Relaxed structures: P63/mmc Mg(0001) on Pm-3m YB6(111)

13 cells of Mg(0001) on 4 of YB6(111), with [2-750] along [10-1]; the film is strained by +2.0% and +2.0% in the plane and −0.9% along its normal. The learned potential PET-MAD placed the film on the substrate, for up to three pairs of terminations. DFT then relaxed up to 6 Å on each side of the interface, with the rest of the substrate held and the rest of the film rigid, and the same atoms of each slab alone.

The interface (B120Mg65Y20), relaxed in r2SCAN+rVV10:
205
Lattice="11.5566 0 0 -5.7783 10.0083 0 0 0 35.84" pbc="T T F"
B 0.805 0.461 6.707
B 4.979 0.457 6.713
B 6.583 0.461 6.707
B 10.758 0.457 6.713
B 2.894 4.079 6.71
B 8.673 4.079 6.71
B -2.085 5.465 6.707
B 2.09 5.461 6.713
B 3.694 5.465 6.707
B 7.869 5.461 6.713
B 0.005 9.083 6.71
B 5.783 9.083 6.71
Y -0.009 3.337 7.295
Y 5.769 3.337 7.295
Y -2.898 8.341 7.295
Y 2.88 8.341 7.295
B 2.036 1.175 7.436
B 3.747 1.173 7.438
B 7.814 1.175 7.436
B 9.525 1.173 7.438
B 2.892 2.652 7.436
B 8.67 2.652 7.436
B -0.853 6.179 7.436
B 0.858 6.177 7.438
B 4.925 6.179 7.436
B 6.636 6.177 7.438
B 0.003 7.656 7.436
B 5.781 7.656 7.436
B 2.888 0.673 8.893
B 8.666 0.673 8.893
B 2.029 2.165 8.89
B 3.75 2.163 8.893
B 7.807 2.165 8.89
B 9.528 2.163 8.893
B -0.001 5.677 8.893
B 5.777 5.677 8.893
B -0.86 7.169 8.89
B 0.861 7.167 8.893
B 4.918 7.169 8.89
B 6.639 7.167 8.893
Y 0.002 0.001 9.39
Y 5.78 0.001 9.39
Y -2.887 5.005 9.39
Y 2.891 5.005 9.39
B -0.88 2.828 9.83
B 0.878 2.829 9.829
B 4.898 2.828 9.83
B 6.657 2.829 9.829
B -0.002 4.349 9.83
B 5.776 4.349 9.83
B -3.769 7.833 9.83
B -2.011 7.834 9.829
B 2.009 7.833 9.83
B 3.768 7.834 9.829
B -2.891 9.353 9.83
B 2.887 9.353 9.83
B 0.001 2.334 11.239
B 5.779 2.334 11.239
B -0.866 3.837 11.239
B 0.868 3.836 11.239
B 4.912 3.837 11.239
B 6.646 3.836 11.239
B -2.889 7.338 11.239
B 2.89 7.338 11.239
B -3.756 8.841 11.239
B -2.021 8.84 11.239
B 2.023 8.841 11.239
B 3.757 8.84 11.239
Y 2.889 1.668 11.694
Y 8.667 1.668 11.694
Y 0 6.672 11.694
Y 5.778 6.672 11.694
B 0.016 0.993 12.183
B 5.773 1.016 12.195
B -2.012 4.513 12.183
B 2.012 4.487 12.194
B 3.746 4.497 12.185
B 7.805 4.491 12.181
B -2.901 6.009 12.183
B 2.874 6.005 12.186
B -4.893 9.503 12.195
B -0.865 9.519 12.184
B 0.876 9.52 12.186
B 4.921 9.491 12.185
B 0.876 0.512 13.623
B 4.898 0.494 13.62
B 6.665 0.53 13.615
B 10.697 0.49 13.59
B 2.902 3.989 13.625
B 8.69 4.006 13.602
B -2.033 5.526 13.602
B 1.987 5.505 13.612
B 3.745 5.503 13.598
B 7.791 5.484 13.6
B 0.009 9.017 13.598
B 5.798 8.974 13.617
Y 2.901 8.33 14.246
Y 0.073 3.367 14.408
B 9.589 1.193 14.543
Y 5.805 3.258 14.453
Y -2.943 8.361 14.452
B 3.739 1.109 14.611
B 1.994 1.209 14.61
B 7.842 1.203 14.565
B 2.949 2.67 14.612
B 8.732 2.703 14.579
B 4.906 6.113 14.554
B 6.642 6.095 14.58
B -0.925 6.212 14.58
B 0.818 6.189 14.561
B 5.789 7.618 14.569
B -0.042 7.707 14.556
B 8.752 0.671 15.972
B 7.894 2.205 16.022
B 9.667 2.195 16.002
B 5.749 5.542 16.012
B -0.066 5.718 16.018
B 4.89 7.098 15.986
B 6.647 7.072 16.018
B 0.833 7.224 15.983
B -0.944 7.258 16.018
B 2.805 0.649 16.059
B 3.822 2.08 16.06
B 2.072 2.244 16.062
Y 2.796 5.197 16.206
Y 5.65 9.866 16.206
Y 0.227 9.975 16.215
Y -2.882 5.014 16.266
B 3.706 7.802 16.868
B 2.03 7.903 16.869
B 2.96 9.304 16.854
B 5.092 2.618 16.965
B 6.741 2.788 17.036
B 0.964 3.07 16.954
B 0.008 4.417 17.01
B -3.826 7.776 17.027
B -3.144 9.288 16.965
B -0.745 2.86 17.06
B 5.758 4.215 17.073
B -2.097 7.919 17.075
Mg 9.22 1.444 18.395
Mg 5.286 6.294 18.42
Mg -0.062 7.355 18.456
Mg 0.844 1.869 18.997
Mg 4.065 3.335 18.982
Mg -2.031 9.869 18.967
Mg 6.322 1.19 19.108
Mg 7.24 4.016 19.111
Mg -1.3 4.271 19.105
Mg 1.589 4.896 19.121
Mg -3.023 6.748 19.114
Mg 2.906 8.364 19.063
Mg -4.995 8.945 19.108
Mg 3.33 6.494 21.449
Mg 4.318 9.656 21.437
Mg 7.879 1.98 21.533
Mg 0.142 5.87 21.528
Mg 6.436 7.224 21.536
Mg 1.076 8.925 21.455
Mg 1.638 0.375 21.59
Mg 4.671 1.254 21.592
Mg -0.625 2.719 21.581
Mg 2.409 3.441 21.594
Mg 5.541 4.233 21.586
Mg -1.997 8.135 21.573
Mg -2.885 5.016 21.66
Mg 6.454 0.657 24.098
Mg 9.565 1.427 24.098
Mg 1.12 2.197 24.098
Mg 4.231 2.967 24.098
Mg 7.343 3.737 24.098
Mg -1.103 4.507 24.098
Mg 2.009 5.277 24.098
Mg 5.12 6.046 24.098
Mg -3.325 6.816 24.098
Mg -0.213 7.586 24.098
Mg 2.898 8.356 24.098
Mg 6.009 9.126 24.098
Mg -2.436 9.896 24.098
Mg 1.565 0.395 26.69
Mg 4.677 1.165 26.69
Mg 7.788 1.935 26.69
Mg -0.657 2.705 26.69
Mg 2.454 3.475 26.69
Mg 5.566 4.245 26.69
Mg -2.879 5.014 26.69
Mg 0.232 5.784 26.69
Mg 3.343 6.554 26.69
Mg 6.455 7.324 26.69
Mg -1.99 8.094 26.69
Mg 1.121 8.864 26.69
Mg 4.232 9.634 26.69
Mg 6.455 0.656 29.282
Mg 9.566 1.426 29.282
Mg 1.121 2.196 29.282
Mg 4.233 2.966 29.282
Mg 7.344 3.736 29.282
Mg -1.101 4.505 29.282
Mg 2.01 5.275 29.282
Mg 5.122 6.045 29.282
Mg -3.324 6.815 29.282
Mg -0.212 7.585 29.282
Mg 2.899 8.355 29.282
Mg 6.011 9.125 29.282
Mg -2.435 9.894 29.282

The strained slab of P63/mmc Mg(0001) alone (Mg65), relaxed in r2SCAN+rVV10:
65
Lattice="11.5566 0 0 -5.7783 10.0083 0 0 0 24" pbc="T T F"
Mg 6.46 0.639 6.831
Mg 9.57 1.407 6.83
Mg 1.126 2.176 6.83
Mg 4.238 2.949 6.83
Mg 7.349 3.715 6.831
Mg -1.097 4.486 6.831
Mg 2.016 5.258 6.83
Mg 5.127 6.026 6.833
Mg -3.318 6.797 6.831
Mg -0.208 7.568 6.831
Mg 2.905 8.336 6.832
Mg 6.017 9.106 6.832
Mg -2.43 9.877 6.83
Mg 1.57 0.381 9.421
Mg 4.681 1.152 9.418
Mg 7.794 1.922 9.419
Mg -0.652 2.691 9.419
Mg 2.459 3.461 9.417
Mg 5.571 4.23 9.42
Mg -2.874 5.001 9.418
Mg 0.236 5.771 9.418
Mg 3.347 6.54 9.42
Mg 6.458 7.311 9.419
Mg -1.987 8.083 9.419
Mg 1.124 8.851 9.42
Mg 4.236 9.62 9.418
Mg 6.46 0.637 11.987
Mg 9.571 1.407 11.987
Mg 1.126 2.177 11.987
Mg 4.237 2.947 11.987
Mg 7.349 3.717 11.987
Mg -1.096 4.487 11.987
Mg 2.015 5.256 11.987
Mg 5.126 6.026 11.987
Mg -3.319 6.796 11.987
Mg -0.207 7.566 11.987
Mg 2.904 8.336 11.987
Mg 6.015 9.106 11.987
Mg -2.43 9.876 11.987
Mg 1.572 0.375 14.578
Mg 4.683 1.145 14.578
Mg 7.794 1.915 14.578
Mg -0.651 2.685 14.578
Mg 2.461 3.455 14.578
Mg 5.572 4.224 14.578
Mg -2.873 4.994 14.578
Mg 0.238 5.764 14.578
Mg 3.349 6.534 14.578
Mg 6.461 7.304 14.578
Mg -1.984 8.074 14.578
Mg 1.127 8.844 14.578
Mg 4.239 9.614 14.578
Mg 6.461 0.636 17.17
Mg 9.572 1.406 17.17
Mg 1.127 2.175 17.17
Mg 4.239 2.945 17.17
Mg 7.35 3.715 17.17
Mg -1.095 4.485 17.17
Mg 2.016 5.255 17.17
Mg 5.128 6.025 17.17
Mg -3.317 6.795 17.17
Mg -0.206 7.565 17.17
Mg 2.905 8.335 17.17
Mg 6.017 9.104 17.17
Mg -2.429 9.874 17.17
